Crystal record: CaPdCl5 (C2/c)

CaPdCl5 was derived from CaPdF5 (C2/c; itself a constructed crystal) by replacing F by Cl.

Method
Our DFT code relaxed the cell in r2SCAN, with our DFT code's soft PAW datasets, plane waves to 500 eV, Gaussian smearing of 0.1 eV. A copy was also relaxed with the hybrid HSE06 (our DFT code) and PBEsol (our DFT code).

Computing times, on virtual CPUs of a shared AMD EPYC server
Method | k-points | One run
r2SCAN (our DFT code) | 5×5×4 | 2.9 min on 1 CPU
PBEsol (our DFT code) | 5×5×4 | 99 s on 1 CPU
HSE06 (our DFT code) | 5×5×4 | 68 s on 8 CPUs
One run is the wall time to compute the 14-atom cell from scratch, at fixed geometry with those k-points, plus any analysis of its bands, orbitals and charges, which differs between methods.

An atom moved by 1.3 Å as the cell relaxed, so its bonds may not be those that it was built with. The cell's proportions changed by 64% as it relaxed. A machine-learned potential finds that this structure, once disturbed, distorts and gains at least 7 meV per atom.

Properties
Method | Formation energy (eV/atom) | Volume per atom (Å³) | Highest TO phonon at Γ (cm⁻¹)
r2SCAN | −1.486 | 25.63 | 364
HSE06 | −1.346 | 26.30 | n/a
PBEsol | −1.330 | 24.89 | 368

It has no band gap in r2SCAN. It has none in HSE06 either. The hybrid ωB97X in the program VASP has no result, as it ends with partly filled bands, in which exact exchange at long range can trap a run.

Stability
At 0 K, r2SCAN finds it unstable, with imaginary vibration at the zone centre (down to 100i cm⁻¹).

Structure
The crystal is monoclinic (C2/c). Its primitive cell in POSCAR format:
CaPdCl5
1.0
4.4317 -4.6546 -0.5965
4.4317 4.6546 -0.5965
-4.4401 0 9.2937
Cl Ca Pd
10 2 2
Direct
0.9846 0.0154 0.75
0.0154 0.9846 0.25
0.6716 0.1551 0.4529
0.3284 0.8449 0.5471
0.8449 0.3284 0.0471
0.1551 0.6716 0.9529
0.3595 0.2378 0.1292
0.6405 0.7622 0.8708
0.7622 0.6405 0.3708
0.2378 0.3595 0.6292
0.687 0.313 0.75
0.313 0.687 0.25
0 0 0.5
0 0 0